Relaxed structures from a DFT study of the reaction H* + H* → H2(g) (recombinative desorption) at the two atoms of one dimer (Si-H and Si-H) on H-covered Si(001)-2×1, strained by +3.0% in its plane

They can include metastable forms and reference structures, such as a clean host or a free molecule. Learned potentials proposed many of the starting structures, and made any amorphous part.

A slab (H48Si112), relaxed in r2SCAN+rVV10 with the first 64 atoms held:
160
Lattice="15.836 0 0 0 15.836 0 0 0 22.5" pbc="T T F"
H 1.98 0.826 6
H 5.939 0.826 6
H 9.898 0.826 6
H 13.857 0.826 6
H 1.98 3.134 6
H 5.939 3.134 6
H 9.898 3.134 6
H 13.857 3.134 6
H 1.98 4.785 6
H 5.939 4.785 6
H 9.898 4.785 6
H 13.857 4.785 6
H 1.98 7.093 6
H 5.939 7.093 6
H 9.898 7.093 6
H 13.857 7.093 6
H 1.98 8.743 6
H 5.939 8.743 6
H 9.898 8.743 6
H 13.857 8.743 6
H 1.98 11.052 6
H 5.939 11.052 6
H 9.898 11.052 6
H 13.857 11.052 6
H 1.98 12.703 6
H 5.939 12.703 6
H 9.898 12.703 6
H 13.857 12.703 6
H 1.98 15.011 6
H 5.939 15.011 6
H 9.898 15.011 6
H 13.857 15.011 6
Si 1.98 1.98 6.943
Si 5.939 1.98 6.943
Si 9.898 1.98 6.943
Si 13.857 1.98 6.943
Si 1.98 5.939 6.943
Si 5.939 5.939 6.943
Si 9.898 5.939 6.943
Si 13.857 5.939 6.943
Si 1.98 9.898 6.943
Si 5.939 9.898 6.943
Si 9.898 9.898 6.943
Si 13.857 9.898 6.943
Si 1.98 13.857 6.943
Si 5.939 13.857 6.943
Si 9.898 13.857 6.943
Si 13.857 13.857 6.943
Si 0 1.98 8.273
Si 3.959 1.98 8.273
Si 7.918 1.98 8.273
Si 11.877 1.98 8.273
Si 0 5.939 8.273
Si 3.959 5.939 8.273
Si 7.918 5.939 8.273
Si 11.877 5.939 8.273
Si 0 9.898 8.273
Si 3.959 9.898 8.273
Si 7.918 9.898 8.273
Si 11.877 9.898 8.273
Si 0 13.857 8.273
Si 3.959 13.857 8.273
Si 7.918 13.857 8.273
Si 11.877 13.857 8.273
Si 3.992 0 9.601
Si 7.885 0 9.601
Si 11.91 0 9.6
Si 15.803 0 9.601
Si 3.992 3.959 9.6
Si 7.885 3.959 9.6
Si 11.91 3.959 9.601
Si 15.803 3.959 9.601
Si 3.992 7.918 9.601
Si 7.885 7.918 9.6
Si 11.91 7.918 9.6
Si 15.803 7.918 9.6
Si 3.992 11.877 9.601
Si 7.885 11.877 9.601
Si 11.91 11.877 9.6
Si 15.803 11.877 9.6
Si 1.98 0 10.835
Si 9.898 0 10.835
Si 1.98 3.959 10.835
Si 9.897 3.959 10.835
Si 1.98 7.918 10.835
Si 9.898 7.918 10.835
Si 1.979 11.877 10.835
Si 9.898 11.877 10.835
Si 5.938 0 11.021
Si 13.856 0 11.021
Si 5.938 3.959 11.021
Si 13.856 3.959 11.022
Si 5.938 7.918 11.021
Si 13.857 7.918 11.021
Si 5.939 11.877 11.021
Si 13.856 11.877 11.021
Si 1.98 1.98 12.113
Si 9.897 1.98 12.113
Si 1.979 5.938 12.113
Si 9.897 5.939 12.113
Si 1.979 9.898 12.113
Si 9.897 9.897 12.113
Si 1.979 13.856 12.113
Si 9.897 13.857 12.113
Si 5.938 1.98 12.4
Si 13.856 1.98 12.4
Si 5.938 5.938 12.4
Si 13.856 5.938 12.4
Si 5.938 9.898 12.4
Si 13.856 9.898 12.4
Si 5.938 13.856 12.4
Si 13.856 13.856 12.4
Si 0.13 1.98 13.595
Si 3.829 1.979 13.595
Si 8.047 1.98 13.595
Si 11.747 1.98 13.596
Si 0.13 5.938 13.595
Si 3.829 5.939 13.595
Si 8.048 5.939 13.595
Si 11.747 5.939 13.595
Si 0.13 9.897 13.595
Si 3.829 9.898 13.595
Si 8.048 9.898 13.595
Si 11.747 9.897 13.596
Si 0.13 13.857 13.595
Si 3.829 13.856 13.595
Si 8.047 13.856 13.595
Si 11.747 13.857 13.595
Si 0.769 0 14.77
Si 3.19 0 14.77
Si 8.686 0 14.77
Si 11.108 0 14.771
Si 0.769 3.959 14.77
Si 3.191 3.959 14.771
Si 8.686 3.959 14.77
Si 11.108 3.959 14.77
Si 0.769 7.918 14.77
Si 3.19 7.918 14.77
Si 8.686 7.918 14.77
Si 11.108 7.918 14.771
Si 0.768 11.877 14.77
Si 3.19 11.877 14.77
Si 8.687 11.877 14.77
Si 11.108 11.877 14.77
H 0.276 0 16.181
H 3.683 0.001 16.181
H 8.194 -0.001 16.181
H 11.6 0 16.181
H 0.276 3.959 16.181
H 3.683 3.959 16.181
H 8.194 3.959 16.181
H 11.6 3.96 16.181
H 0.277 7.918 16.18
H 3.683 7.918 16.18
H 8.194 7.917 16.181
H 11.6 7.917 16.181
H 0.276 11.876 16.181
H 3.683 11.877 16.181
H 8.194 11.877 16.18
H 11.601 11.877 16.181

A slab (H46Si112), relaxed in r2SCAN+rVV10 with the first 64 atoms held:
158
Lattice="15.836 0 0 0 15.836 0 0 0 22.5" pbc="T T F"
H 1.98 0.826 6
H 5.939 0.826 6
H 9.898 0.826 6
H 13.857 0.826 6
H 1.98 3.134 6
H 5.939 3.134 6
H 9.898 3.134 6
H 13.857 3.134 6
H 1.98 4.785 6
H 5.939 4.785 6
H 9.898 4.785 6
H 13.857 4.785 6
H 1.98 7.093 6
H 5.939 7.093 6
H 9.898 7.093 6
H 13.857 7.093 6
H 1.98 8.743 6
H 5.939 8.743 6
H 9.898 8.743 6
H 13.857 8.743 6
H 1.98 11.052 6
H 5.939 11.052 6
H 9.898 11.052 6
H 13.857 11.052 6
H 1.98 12.703 6
H 5.939 12.703 6
H 9.898 12.703 6
H 13.857 12.703 6
H 1.98 15.011 6
H 5.939 15.011 6
H 9.898 15.011 6
H 13.857 15.011 6
Si 1.98 1.98 6.943
Si 5.939 1.98 6.943
Si 9.898 1.98 6.943
Si 13.857 1.98 6.943
Si 1.98 5.939 6.943
Si 5.939 5.939 6.943
Si 9.898 5.939 6.943
Si 13.857 5.939 6.943
Si 1.98 9.898 6.943
Si 5.939 9.898 6.943
Si 9.898 9.898 6.943
Si 13.857 9.898 6.943
Si 1.98 13.857 6.943
Si 5.939 13.857 6.943
Si 9.898 13.857 6.943
Si 13.857 13.857 6.943
Si 0 1.98 8.273
Si 3.959 1.98 8.273
Si 7.918 1.98 8.273
Si 11.877 1.98 8.273
Si 0 5.939 8.273
Si 3.959 5.939 8.273
Si 7.918 5.939 8.273
Si 11.877 5.939 8.273
Si 0 9.898 8.273
Si 3.959 9.898 8.273
Si 7.918 9.898 8.273
Si 11.877 9.898 8.273
Si 0 13.857 8.273
Si 3.959 13.857 8.273
Si 7.918 13.857 8.273
Si 11.877 13.857 8.273
Si 3.993 0 9.601
Si 7.886 0 9.601
Si 11.911 0 9.6
Si 15.805 0 9.599
Si 3.989 3.958 9.6
Si 7.88 3.955 9.593
Si 11.909 3.957 9.598
Si 15.801 3.96 9.602
Si 3.995 7.918 9.603
Si 7.898 7.918 9.608
Si 11.909 7.918 9.606
Si 15.802 7.918 9.602
Si 3.989 11.878 9.6
Si 7.881 11.881 9.593
Si 11.909 11.879 9.598
Si 15.801 11.876 9.602
Si 1.98 0 10.835
Si 9.899 0 10.834
Si 9.891 3.94 10.821
Si 1.978 3.959 10.835
Si 1.98 7.918 10.836
Si 1.978 11.877 10.835
Si 9.891 11.895 10.821
Si 9.907 7.918 10.862
Si 5.94 0 11.022
Si 13.859 0 11.018
Si 5.937 3.953 11.017
Si 13.854 3.96 11.024
Si 5.947 7.918 11.024
Si 13.856 7.918 11.028
Si 5.937 11.882 11.017
Si 13.854 11.876 11.024
Si 1.98 1.979 12.113
Si 9.9 1.975 12.106
Si 1.979 5.938 12.113
Si 9.915 5.915 12.116
Si 1.979 9.898 12.113
Si 9.915 9.921 12.116
Si 1.98 13.857 12.113
Si 9.9 13.861 12.106
Si 5.94 1.979 12.403
Si 13.859 1.978 12.397
Si 5.929 5.931 12.397
Si 13.857 5.938 12.409
Si 5.93 9.905 12.396
Si 13.857 9.898 12.409
Si 5.94 13.857 12.403
Si 13.859 13.859 12.397
Si 0.13 1.979 13.595
Si 3.83 1.979 13.596
Si 8.055 1.971 13.593
Si 11.75 1.974 13.588
Si 0.132 5.938 13.598
Si 3.826 5.936 13.598
Si 8.034 5.872 13.597
Si 11.751 5.942 13.614
Si 0.132 9.898 13.598
Si 3.826 9.9 13.598
Si 11.751 9.894 13.614
Si 8.034 9.965 13.597
Si 0.13 13.857 13.595
Si 3.83 13.857 13.596
Si 8.055 13.865 13.593
Si 11.751 13.863 13.588
Si 8.938 7.919 14.321
Si 0.769 0 14.771
Si 3.19 0 14.772
Si 8.695 0 14.77
Si 11.115 0 14.765
Si 8.715 3.924 14.79
Si 11.134 3.945 14.776
Si 0.768 3.958 14.772
Si 3.189 3.956 14.773
Si 0.771 7.918 14.773
Si 3.192 7.918 14.772
Si 11.152 7.918 14.795
Si 0.768 11.878 14.772
Si 3.189 11.88 14.773
Si 8.715 11.912 14.79
Si 11.134 11.891 14.776
H 0.276 0 16.181
H 3.683 0 16.182
H 8.198 0 16.178
H 11.612 0 16.174
H 8.208 3.939 16.193
H 11.621 3.931 16.188
H 0.276 3.957 16.183
H 3.683 3.958 16.183
H 0.281 7.918 16.184
H 3.687 7.918 16.181
H 0.276 11.879 16.182
H 3.683 11.879 16.183
H 8.208 11.897 16.194
H 11.621 11.906 16.188

A slab (H46Si112), relaxed in r2SCAN+rVV10 with the first 64 atoms held:
158
Lattice="15.836 0 0 0 15.836 0 0 0 22.5" pbc="T T F"
H 1.98 0.826 6
H 5.939 0.826 6
H 9.898 0.826 6
H 13.857 0.826 6
H 1.98 3.134 6
H 5.939 3.134 6
H 9.898 3.134 6
H 13.857 3.134 6
H 1.98 4.785 6
H 5.939 4.785 6
H 9.898 4.785 6
H 13.857 4.785 6
H 1.98 7.093 6
H 5.939 7.093 6
H 9.898 7.093 6
H 13.857 7.093 6
H 1.98 8.743 6
H 5.939 8.743 6
H 9.898 8.743 6
H 13.857 8.743 6
H 1.98 11.052 6
H 5.939 11.052 6
H 9.898 11.052 6
H 13.857 11.052 6
H 1.98 12.703 6
H 5.939 12.703 6
H 9.898 12.703 6
H 13.857 12.703 6
H 1.98 15.011 6
H 5.939 15.011 6
H 9.898 15.011 6
H 13.857 15.011 6
Si 1.98 1.98 6.943
Si 5.939 1.98 6.943
Si 9.898 1.98 6.943
Si 13.857 1.98 6.943
Si 1.98 5.939 6.943
Si 5.939 5.939 6.943
Si 9.898 5.939 6.943
Si 13.857 5.939 6.943
Si 1.98 9.898 6.943
Si 5.939 9.898 6.943
Si 9.898 9.898 6.943
Si 13.857 9.898 6.943
Si 1.98 13.857 6.943
Si 5.939 13.857 6.943
Si 9.898 13.857 6.943
Si 13.857 13.857 6.943
Si 0 1.98 8.273
Si 3.959 1.98 8.273
Si 7.918 1.98 8.273
Si 11.877 1.98 8.273
Si 0 5.939 8.273
Si 3.959 5.939 8.273
Si 7.918 5.939 8.273
Si 11.877 5.939 8.273
Si 0 9.898 8.273
Si 3.959 9.898 8.273
Si 7.918 9.898 8.273
Si 11.877 9.898 8.273
Si 0 13.857 8.273
Si 3.959 13.857 8.273
Si 7.918 13.857 8.273
Si 11.877 13.857 8.273
Si 3.99 0 9.599
Si 7.884 0 9.6
Si 11.909 0 9.6
Si 15.802 0 9.601
Si 3.994 3.96 9.602
Si 7.886 3.957 9.598
Si 11.914 3.955 9.593
Si 15.806 3.958 9.6
Si 3.993 7.918 9.602
Si 7.886 7.918 9.606
Si 11.897 7.918 9.608
Si 15.8 7.918 9.603
Si 3.994 11.876 9.602
Si 7.886 11.879 9.598
Si 11.915 11.881 9.593
Si 15.806 11.878 9.6
Si 1.979 0 10.835
Si 9.896 0 10.834
Si 9.904 3.941 10.821
Si 1.981 3.959 10.835
Si 1.979 7.918 10.836
Si 1.981 11.877 10.835
Si 9.904 11.896 10.821
Si 9.888 7.918 10.862
Si 5.936 0 11.018
Si 13.855 0 11.022
Si 5.941 3.96 11.025
Si 13.858 3.954 11.017
Si 5.939 7.918 11.028
Si 13.848 7.918 11.024
Si 5.941 11.876 11.025
Si 13.858 11.883 11.017
Si 1.979 1.979 12.113
Si 9.895 1.975 12.106
Si 1.98 5.938 12.113
Si 9.88 5.915 12.116
Si 1.98 9.898 12.113
Si 9.88 9.921 12.116
Si 1.979 13.857 12.113
Si 9.895 13.861 12.106
Si 5.936 1.977 12.397
Si 13.855 1.979 12.402
Si 5.938 5.938 12.409
Si 13.865 5.931 12.396
Si 5.938 9.898 12.409
Si 13.866 9.905 12.396
Si 5.936 13.859 12.397
Si 13.855 13.857 12.402
Si 0.129 1.979 13.596
Si 3.829 1.979 13.595
Si 8.045 1.973 13.588
Si 11.74 1.971 13.593
Si 0.133 5.936 13.598
Si 3.827 5.938 13.598
Si 8.045 5.942 13.614
Si 11.761 5.871 13.596
Si 0.133 9.9 13.598
Si 3.827 9.898 13.598
Si 8.045 9.894 13.614
Si 11.761 9.965 13.596
Si 0.129 13.857 13.596
Si 3.829 13.857 13.595
Si 8.045 13.863 13.588
Si 11.74 13.865 13.593
Si 10.857 7.918 14.322
Si 0.768 0 14.772
Si 3.19 0 14.771
Si 8.681 0 14.765
Si 11.101 0 14.77
Si 8.661 3.945 14.776
Si 11.08 3.924 14.79
Si 0.769 3.956 14.773
Si 3.191 3.958 14.772
Si 0.766 7.918 14.772
Si 3.188 7.918 14.773
Si 8.643 7.918 14.795
Si 0.769 11.88 14.773
Si 3.191 11.878 14.772
Si 8.661 11.891 14.777
Si 11.08 11.912 14.79
H 0.275 0 16.182
H 3.682 0 16.181
H 8.183 0 16.174
H 11.597 0 16.178
H 8.174 3.93 16.188
H 11.587 3.939 16.193
H 0.276 3.957 16.183
H 3.682 3.957 16.183
H 0.271 7.918 16.181
H 3.678 7.918 16.184
H 0.275 11.878 16.183
H 3.682 11.879 16.183
H 8.175 11.905 16.188
H 11.588 11.897 16.193
